Relaxed point defects in Cu2GeS3 (Imm2)

Each is one defect in a periodic cell, named by the atoms that it adds and removes. Nearby atoms may have rearranged, and its site needn't be the most stable one. Unless it was free, the lattice is the bulk crystal's, which may come from another functional.

Ag in place of one Ge atom (AgCu18Ge8S27, charge -3), relaxed in r2SCAN:
54
Lattice="0 -11.1049 0 -5.6226 -5.5525 -7.9149 5.6226 -5.5525 -7.9149" pbc="T T T"
Cu 0.016 -18.44 -15.764
Ag -0.075 -11.102 -15.707
S -0.004 -20.171 -14.404
S 0.044 -16.586 -14.438
S 0.01 -13.122 -14.406
Cu 1.841 -20.35 -13.235
Cu -1.856 -12.976 -13.182
Cu 1.836 -12.943 -13.173
Ge -1.847 -16.675 -13.033
Ge 1.852 -16.672 -13.014
S -1.835 -11.068 -11.875
S 1.862 -11.063 -11.899
S -1.889 -18.517 -11.822
S 1.889 -18.527 -11.832
S -1.892 -14.808 -11.844
S 1.877 -14.798 -11.841
Cu -0.014 -18.507 -10.56
Cu -0.027 -14.832 -10.577
Cu 3.724 -14.776 -10.547
Ge 0.009 -11.123 -10.462
Cu 3.719 -7.451 -10.534
Cu -3.746 -7.418 -10.522
Ge -3.716 -11.138 -10.421
Ge 3.718 -11.137 -10.407
S 3.553 -16.653 -9.281
S -3.614 -16.654 -9.242
S 0.001 -16.648 -9.165
S -3.741 -12.975 -9.19
S 0.023 -12.964 -9.218
S 3.808 -12.967 -9.164
S -3.733 -9.265 -9.216
S 0.012 -9.26 -9.225
S 3.771 -9.265 -9.195
Cu -1.88 -12.974 -7.899
Cu 1.876 -12.978 -7.906
Cu -1.891 -9.254 -7.92
Cu 1.859 -9.254 -7.926
Ge -1.929 -5.569 -7.832
Ge 1.906 -5.569 -7.828
S -1.86 -14.821 -6.57
S 1.875 -14.817 -6.566
S -1.858 -7.395 -6.564
S 1.883 -7.401 -6.562
S -1.855 -11.088 -6.526
S 1.903 -11.088 -6.525
Cu 3.751 -14.774 -5.295
Cu -0.008 -7.413 -5.254
Cu -0.016 -3.719 -5.273
Ge -0.002 -11.12 -5.108
S 0.008 -12.967 -3.892
S 0 -9.25 -3.897
S 0.02 -5.543 -3.895
Cu 1.867 -9.263 -2.628
Cu -0.005 -3.685 -0.037

Ag in place of one Ge atom (AgCu18Ge8S27, charge -1), relaxed in r2SCAN:
54
Lattice="0 -11.1049 0 -5.6226 -5.5525 -7.9149 5.6226 -5.5525 -7.9149" pbc="T T T"
Ag 0.014 -11.218 -15.783
Cu 0.025 -18.537 -15.724
S -0.018 -16.643 -14.456
S -0.041 -20.304 -14.421
S -0.003 -13.121 -14.331
Cu 1.795 -20.331 -13.247
Cu -1.885 -12.98 -13.15
Cu 1.859 -12.925 -13.169
Ge -1.891 -16.667 -13.027
Ge 1.851 -16.659 -13.001
S -1.863 -18.548 -11.838
S 1.882 -18.544 -11.841
S -1.892 -14.812 -11.819
S 1.866 -14.793 -11.826
S -1.905 -11.076 -11.842
S 1.859 -11.063 -11.847
Cu -0.024 -14.826 -10.563
Cu -0.004 -7.407 -10.551
Cu -3.709 -18.494 -10.539
Cu 3.716 -14.779 -10.54
Cu 3.716 -7.447 -10.537
Ge -3.777 -11.101 -10.38
Ge -0.02 -11.124 -10.422
Ge 3.71 -11.139 -10.37
S 3.557 -16.651 -9.27
S -3.601 -16.613 -9.281
S -0.017 -16.651 -9.163
S 0.01 -12.972 -9.198
S 3.793 -12.981 -9.151
S -3.743 -12.947 -9.164
S -0.009 -9.251 -9.206
S 3.753 -9.256 -9.18
S -3.761 -9.213 -9.184
Cu -1.874 -12.957 -7.879
Cu 1.869 -12.981 -7.895
Cu -1.902 -9.23 -7.914
Cu 1.846 -9.239 -7.921
Cu 5.587 -9.241 -7.883
Ge -1.926 -5.554 -7.824
Ge 1.89 -5.572 -7.825
S -1.89 -14.805 -6.56
S 1.851 -14.822 -6.562
S -1.866 -7.381 -6.556
S 1.876 -7.399 -6.553
S -1.879 -11.067 -6.524
S 1.852 -11.081 -6.536
Cu 3.736 -14.784 -5.295
Cu -0.012 -7.396 -5.258
Cu -0.041 -3.71 -5.279
Ge -0.019 -11.106 -5.079
S 0.015 -12.964 -3.885
S -0.008 -9.224 -3.891
S -0.021 -5.523 -3.889
Cu 1.855 -9.203 -2.625

Ag in place of one Ge atom (AgCu18Ge8S27, charge +1), loosely relaxed in r2SCAN:
54
Lattice="0 -11.1049 0 -5.6226 -5.5525 -7.9149 5.6226 -5.5525 -7.9149" pbc="T T T"
Cu -0.003 -14.731 -15.771
Cu -0.005 -18.546 -15.703
S -0.009 -16.623 -14.47
S -0.021 -20.298 -14.373
S -0.022 -13.037 -14.349
Cu -1.869 -20.321 -13.192
Cu 1.819 -20.331 -13.218
Cu 1.84 -13 -13.186
Ge -1.889 -16.665 -13.051
Ge 1.881 -16.665 -13.02
S -1.833 -18.537 -11.833
S 1.907 -18.542 -11.833
S -1.837 -14.789 -11.839
S 1.898 -14.805 -11.816
S -1.918 -11.076 -11.809
S 1.871 -11.084 -11.819
Cu 0.027 -18.507 -10.56
Cu -3.71 -14.781 -10.557
Cu 0.006 -14.829 -10.556
Cu -3.69 -7.431 -10.567
Cu 3.747 -7.436 -10.536
Ge -3.796 -11.13 -10.368
Ge -0.018 -11.129 -10.402
Ge 3.725 -11.128 -10.368
S -3.575 -16.652 -9.308
S 3.574 -16.642 -9.277
S 0.01 -16.655 -9.159
S -3.753 -12.983 -9.152
S 0.015 -12.981 -9.188
S -3.758 -9.233 -9.181
S -0.003 -9.241 -9.208
S 3.763 -9.245 -9.172
S 3.785 -12.973 -9.146
Cu -1.871 -12.984 -7.892
Cu 1.87 -12.983 -7.892
Cu -1.887 -9.237 -7.928
Cu 1.852 -9.232 -7.931
Ag -5.578 -5.574 -7.916
Ge -1.907 -5.562 -7.826
Ge 1.906 -5.558 -7.819
S -1.885 -14.815 -6.556
S 1.874 -14.811 -6.552
S -1.883 -7.399 -6.56
S 1.869 -7.401 -6.564
S -1.867 -11.082 -6.537
S 1.854 -11.075 -6.545
Cu -0.026 -14.805 -5.292
Cu -0.02 -7.416 -5.272
Cu 3.726 -7.434 -5.253
Ge -0.01 -11.114 -5.088
S 0.029 -12.973 -3.888
S 0.032 -9.231 -3.898
S -0.02 -5.527 -3.898
Cu -1.859 -9.208 -2.623

Ag in place of one Ge atom (AgCu18Ge8S27, charge -2, atomic moments summing to 0.8 μB), relaxed in r2SCAN:
54
Lattice="0 -11.1049 0 -5.6226 -5.5525 -7.9149 5.6226 -5.5525 -7.9149" pbc="T T T"
Cu -0.008 -14.784 -15.797
Cu 0.014 -18.53 -15.738
S 0.028 -16.632 -14.464
S -0.017 -20.292 -14.419
S 0.012 -13.089 -14.356
Cu 1.821 -20.346 -13.238
Cu -1.868 -12.965 -13.172
Cu 1.86 -12.926 -13.166
Ge -1.862 -16.663 -13.033
Ge 1.866 -16.66 -13.017
S -1.863 -18.535 -11.855
S 1.886 -18.535 -11.853
S 1.884 -11.063 -11.865
S -1.884 -14.805 -11.843
S 1.868 -14.791 -11.847
S -1.878 -11.078 -11.846
Cu -0.007 -18.511 -10.561
Cu -0.025 -14.83 -10.572
Cu 3.714 -14.764 -10.557
Cu -3.717 -7.42 -10.55
Cu 3.716 -7.45 -10.542
Ge -3.742 -11.117 -10.388
Ge 0.003 -11.121 -10.441
Ge 3.732 -11.125 -10.382
S -3.579 -16.638 -9.287
S 3.538 -16.641 -9.301
S 0.004 -16.648 -9.169
S -3.738 -12.964 -9.177
S 0.021 -12.967 -9.212
S 3.799 -12.969 -9.163
S 0.011 -9.251 -9.221
S 3.778 -9.251 -9.181
S -3.737 -9.236 -9.197
Cu -1.873 -12.969 -7.891
Cu 1.872 -12.978 -7.901
Cu -1.886 -9.24 -7.918
Cu 1.861 -9.246 -7.928
Ag 5.59 -5.637 -7.913
Ge -1.919 -5.563 -7.837
Ge 1.901 -5.569 -7.827
S -1.869 -14.817 -6.572
S 1.867 -14.819 -6.568
S -1.855 -7.383 -6.567
S 1.881 -7.398 -6.563
S -1.85 -11.075 -6.534
S 1.887 -11.081 -6.535
Cu 3.753 -14.796 -5.299
Cu -0.008 -7.396 -5.258
Cu -0.025 -3.716 -5.279
Ge -0.001 -11.109 -5.091
S 0.015 -12.964 -3.894
S -0.002 -9.233 -3.899
S 0.01 -5.529 -3.891
Cu 1.863 -9.226 -2.639

Ag in place of one Ge atom (AgCu18Ge8S27, atomic moments summing to 0.9 μB), relaxed in r2SCAN:
54
Lattice="0 -11.1049 0 -5.6226 -5.5525 -7.9149 5.6226 -5.5525 -7.9149" pbc="T T T"
Cu -0.02 -14.751 -15.786
Cu 0.008 -18.534 -15.708
S -0.018 -16.623 -14.463
S -0.044 -20.297 -14.392
S -0.017 -13.071 -14.34
Cu 1.797 -20.335 -13.232
Cu 1.845 -12.988 -13.17
Ge -1.894 -16.665 -13.046
Ge 1.864 -16.665 -13.006
S -1.847 -18.537 -11.837
S 1.893 -18.544 -11.836
S -1.864 -14.796 -11.834
S 1.879 -14.809 -11.807
S -1.922 -11.072 -11.821
S 1.859 -11.08 -11.834
Cu 0.01 -18.507 -10.554
Cu -0.017 -14.827 -10.554
Cu -3.7 -7.416 -10.561
Cu -3.734 -14.775 -10.543
Cu 3.745 -14.769 -10.534
Cu 3.73 -7.442 -10.537
Ge -3.797 -11.118 -10.372
Ge -0.024 -11.124 -10.413
Ge 3.711 -11.133 -10.366
S -3.593 -16.643 -9.291
S 3.55 -16.647 -9.274
S -0.012 -16.654 -9.16
S -3.753 -12.967 -9.156
S 0.005 -12.972 -9.192
S -3.765 -9.227 -9.185
S -0.013 -9.245 -9.208
S 3.753 -9.248 -9.176
S 3.786 -12.975 -9.147
Cu -1.877 -12.968 -7.882
Cu 1.865 -12.977 -7.895
Cu -1.9 -9.235 -7.922
Cu 1.842 -9.239 -7.929
Ag -5.613 -5.609 -7.903
Ge -1.922 -5.557 -7.82
Ge 1.886 -5.558 -7.82
S -1.899 -14.809 -6.554
S 1.85 -14.811 -6.556
S -1.886 -7.392 -6.557
S 1.863 -7.399 -6.565
S -1.879 -11.072 -6.529
S 1.844 -11.077 -6.542
Cu 3.727 -14.774 -5.283
Cu -0.024 -7.409 -5.268
Cu 3.722 -7.434 -5.25
Cu -0.045 -3.707 -5.284
Ge -0.02 -11.108 -5.081
S 0.02 -12.969 -3.888
S 0.014 -9.226 -3.892
S -0.029 -5.527 -3.895

Ag in place of one Ge atom (AgCu18Ge8S27, charge +1), loosely relaxed in HSE06:
54
Lattice="0 -11.1049 0 -5.6226 -5.5525 -7.9149 5.6226 -5.5525 -7.9149" pbc="T T T"
Cu 0.012 -14.716 -15.763
Cu 0.014 -18.558 -15.699
S -0.046 -20.335 -14.38
S 0.015 -16.636 -14.438
S -0.05 -13.01 -14.341
Cu 1.8 -20.325 -13.244
Cu 1.836 -13.021 -13.203
Ge -1.875 -16.67 -13.066
Ge 1.895 -16.673 -13.009
S -1.814 -18.518 -11.862
S 1.9 -18.53 -11.856
S -1.821 -14.815 -11.869
S 1.893 -14.832 -11.828
S -1.919 -11.074 -11.758
S 1.875 -11.085 -11.769
Cu 0.031 -18.498 -10.552
Cu -3.698 -14.785 -10.569
Cu 0.006 -14.837 -10.554
Cu -3.672 -7.418 -10.573
Cu 3.747 -7.429 -10.543
Ge -3.796 -11.12 -10.35
Ge -0.013 -11.127 -10.383
Ge 3.735 -11.124 -10.349
S -3.541 -16.646 -9.285
S 3.553 -16.638 -9.259
S -3.755 -12.962 -9.181
S 0.004 -12.964 -9.207
S 3.784 -12.954 -9.162
S -0.006 -9.262 -9.22
S 3.769 -9.26 -9.182
S -3.764 -9.247 -9.192
S -0.001 -16.659 -9.126
Ag -5.588 -5.581 -7.956
Cu -1.875 -12.976 -7.895
Cu 1.866 -12.977 -7.903
Cu -1.884 -9.241 -7.929
Cu 1.857 -9.236 -7.939
Ge -1.888 -5.544 -7.805
Ge 1.884 -5.532 -7.818
S -1.887 -14.828 -6.559
S 1.848 -14.825 -6.563
S -1.895 -7.384 -6.572
S 1.86 -7.379 -6.597
S -1.863 -11.081 -6.493
S 1.871 -11.077 -6.511
Cu 3.732 -14.77 -5.289
Cu -0.02 -7.418 -5.285
Cu 3.685 -7.438 -5.254
Cu -0.033 -3.71 -5.275
Ge 0.002 -11.115 -5.082
S 0.038 -12.947 -3.901
S 0.037 -9.25 -3.924
S -0.012 -5.537 -3.85
Cu -1.851 -9.213 -2.63

Ag in place of one Ge atom (AgCu18Ge8S27, atomic moments summing to 0.8 μB), relaxed in HSE06:
54
Lattice="0 -11.1049 0 -5.6226 -5.5525 -7.9149 5.6226 -5.5525 -7.9149" pbc="T T T"
Cu -0.023 -14.746 -15.776
Cu -0.002 -18.555 -15.717
S -0.053 -20.324 -14.391
S -0.004 -16.638 -14.436
S -0.032 -13.047 -14.339
Cu 1.794 -20.336 -13.235
Cu 1.842 -12.979 -13.186
Ge -1.881 -16.659 -13.053
Ge 1.876 -16.663 -13
S -1.835 -18.51 -11.864
S 1.882 -18.523 -11.86
S -1.846 -14.819 -11.86
S 1.872 -14.823 -11.837
S -1.909 -11.075 -11.764
S 1.875 -11.08 -11.77
Cu -3.692 -18.51 -10.563
Cu -3.725 -14.784 -10.559
Cu 0.012 -18.496 -10.55
Cu -0.007 -14.841 -10.55
Cu 3.742 -14.775 -10.547
Cu 3.726 -7.433 -10.546
Ge -0.012 -11.119 -10.384
Ge 3.731 -11.12 -10.353
Ge -3.793 -11.111 -10.35
S -3.567 -16.64 -9.269
S 3.53 -16.643 -9.262
S -3.764 -12.951 -9.18
S -0.006 -12.959 -9.212
S 3.77 -12.952 -9.177
S -0.018 -9.261 -9.219
S 3.75 -9.263 -9.193
S -3.77 -9.244 -9.197
S -0.018 -16.656 -9.122
Cu -1.884 -12.97 -7.892
Cu 1.857 -12.973 -7.907
Cu -1.9 -9.248 -7.915
Cu 1.843 -9.247 -7.929
Ge -1.909 -5.553 -7.808
Ge 1.877 -5.55 -7.822
S -1.903 -14.828 -6.566
S 1.84 -14.828 -6.576
S -1.894 -7.376 -6.572
S 1.853 -7.378 -6.589
S -1.872 -11.084 -6.485
S 1.86 -11.081 -6.499
Cu 3.712 -14.766 -5.29
Cu -0.029 -7.41 -5.276
Cu 3.696 -7.437 -5.262
Cu -0.048 -3.713 -5.279
Ge -0.01 -11.106 -5.069
S 0.023 -12.949 -3.906
S 0.015 -9.249 -3.915
S -0.014 -5.534 -3.849
Ag 0.003 -0.05 -0.014

Ag in place of one Ge atom (AgCu18Ge8S27, charge -1), relaxed in HSE06:
54
Lattice="0 -11.1049 0 -5.6226 -5.5525 -7.9149 5.6226 -5.5525 -7.9149" pbc="T T T"
Cu -0.039 -14.747 -15.751
Cu 0.009 -18.609 -15.685
S -0.035 -20.418 -14.408
S -0.012 -16.656 -14.439
S -0.009 -13.031 -14.331
Cu 1.806 -20.329 -13.244
Cu -1.89 -12.958 -13.163
Cu 1.852 -12.921 -13.169
Ge -1.893 -16.664 -13.032
Ge 1.864 -16.661 -13.017
S -1.858 -18.529 -11.877
S 1.874 -18.524 -11.875
S -1.876 -14.827 -11.862
S 1.859 -14.814 -11.867
S -1.923 -11.081 -11.772
S 1.885 -11.071 -11.778
Cu -0.007 -18.501 -10.552
Cu -0.018 -14.839 -10.568
Cu 3.71 -14.785 -10.55
Cu -3.704 -18.485 -10.537
Cu 3.711 -7.425 -10.54
Ge -0.018 -11.118 -10.403
Ge -3.777 -11.098 -10.345
Ge 3.728 -11.127 -10.341
S -3.549 -16.601 -9.276
S 3.525 -16.641 -9.253
S 0 -12.954 -9.222
S 3.784 -12.964 -9.168
S -3.764 -12.94 -9.18
S -0.01 -9.268 -9.219
S 3.756 -9.259 -9.189
S -3.771 -9.226 -9.193
S -0.009 -16.653 -9.142
Cu -1.883 -12.967 -7.897
Cu 1.859 -12.983 -7.906
Cu -1.903 -9.236 -7.911
Cu 1.847 -9.237 -7.914
Ge -1.904 -5.55 -7.812
Ge 1.878 -5.565 -7.808
S -1.883 -14.823 -6.573
S 1.851 -14.835 -6.574
S -1.88 -7.364 -6.58
S 1.867 -7.377 -6.567
S -1.866 -11.08 -6.49
S 1.849 -11.088 -6.499
Cu 3.738 -14.79 -5.303
Cu -0.025 -7.388 -5.274
Cu -0.034 -3.715 -5.274
Ge -0.013 -11.104 -5.061
S 0.015 -12.949 -3.901
S -0.014 -9.235 -3.916
S -0.017 -5.526 -3.837
Cu 1.861 -9.197 -2.656
Ag 0.018 -0.128 -0.037

Ag in place of one Ge atom (AgCu18Ge8S27, charge -2, atomic moments summing to 0.8 μB), relaxed in HSE06:
54
Lattice="0 -11.1049 0 -5.6226 -5.5525 -7.9149 5.6226 -5.5525 -7.9149" pbc="T T T"
Cu -0.009 -14.76 -15.77
Cu 0.005 -18.567 -15.727
S -0.015 -20.353 -14.414
S 0.013 -16.643 -14.432
S 0.006 -13.031 -14.357
Cu 1.835 -20.363 -13.24
Cu 1.866 -12.923 -13.177
Ge -1.864 -16.661 -13.021
Ge 1.867 -16.658 -13.009
S -1.856 -18.518 -11.885
S 1.881 -18.518 -11.885
S -1.866 -14.815 -11.875
S 1.871 -14.809 -11.872
S -1.889 -11.076 -11.789
S 1.898 -11.07 -11.801
Cu -0.003 -18.502 -10.566
Cu -0.013 -14.847 -10.575
Cu 3.723 -14.765 -10.568
Cu -3.711 -7.415 -10.553
Cu 3.714 -7.436 -10.551
Ge -3.743 -11.111 -10.364
Ge 0.003 -11.114 -10.422
Ge 3.741 -11.113 -10.358
S -3.533 -16.634 -9.277
S 3.507 -16.633 -9.295
S 0.016 -12.951 -9.238
S -3.746 -12.948 -9.194
S 3.79 -12.947 -9.182
S -3.747 -9.256 -9.207
S 0.009 -9.268 -9.236
S 3.773 -9.261 -9.195
S 0.002 -16.652 -9.137
Cu -1.871 -12.972 -7.903
Cu 1.867 -12.978 -7.909
Cu -1.884 -9.244 -7.914
Cu 1.861 -9.246 -7.919
Ge -1.9 -5.555 -7.829
Ge 1.886 -5.56 -7.825
S -1.862 -14.835 -6.585
S 1.855 -14.836 -6.582
S -1.856 -7.366 -6.585
S 1.866 -7.372 -6.581
S -1.858 -11.083 -6.493
S 1.874 -11.086 -6.494
Cu 3.744 -14.81 -5.31
Cu -0.012 -7.395 -5.267
Cu 3.743 -7.395 -5.273
Cu -0.022 -3.725 -5.276
Ge -0.001 -11.108 -5.079
S 0.018 -12.948 -3.912
S 0.009 -9.254 -3.921
S 0.005 -5.536 -3.847
Cu 1.881 -9.231 -2.652
Ag -0.031 -0.084 -0.054

Ag in place of one Ge atom (AgCu18Ge8S27, charge -3), relaxed in HSE06:
54
Lattice="0 -11.1049 0 -5.6226 -5.5525 -7.9149 5.6226 -5.5525 -7.9149" pbc="T T T"
Cu 0.015 -18.457 -15.781
S -0.007 -20.187 -14.417
S 0.014 -16.611 -14.39
S 0.006 -13.114 -14.419
Cu 1.833 -12.928 -13.2
Ge -1.843 -16.655 -12.992
Ge 1.844 -16.652 -12.979
S -1.88 -18.5 -11.856
S 1.892 -18.507 -11.862
S -1.885 -14.802 -11.856
S 1.887 -14.795 -11.854
S -1.856 -11.068 -11.827
S 1.868 -11.063 -11.848
Cu -0.006 -18.502 -10.573
Cu -0.014 -14.846 -10.579
Cu -3.746 -14.824 -10.535
Cu 3.734 -14.792 -10.543
Cu -3.734 -7.415 -10.529
Cu 3.723 -7.446 -10.541
Ge -3.713 -11.129 -10.397
Ge 0.008 -11.113 -10.449
Ge 3.715 -11.133 -10.388
S 3.523 -16.66 -9.269
S -3.579 -16.66 -9.222
S -3.737 -12.95 -9.205
S 0.021 -12.943 -9.244
S 3.801 -12.95 -9.184
S -3.729 -9.285 -9.224
S 0.012 -9.274 -9.243
S 3.771 -9.288 -9.211
S 0 -16.652 -9.133
Cu -1.871 -12.974 -7.904
Cu 1.875 -12.976 -7.914
Cu -1.88 -9.254 -7.913
Cu 1.865 -9.256 -7.921
Ge -1.915 -5.564 -7.831
Ge 1.894 -5.563 -7.829
Ag 5.538 -5.551 -7.82
S -1.854 -14.84 -6.587
S 1.859 -14.835 -6.587
S -1.856 -7.374 -6.581
S 1.866 -7.378 -6.583
S -1.866 -11.088 -6.481
S 1.885 -11.089 -6.479
Cu -3.781 -14.817 -5.334
Cu 3.748 -14.799 -5.319
Cu -0.01 -7.406 -5.267
Cu 3.764 -7.405 -5.3
Cu -0.015 -3.736 -5.275
Ge -0.002 -11.116 -5.086
S 0.015 -12.954 -3.915
S 0.012 -9.267 -3.917
S 0.012 -5.55 -3.846
Cu 0 -3.696 -0.024
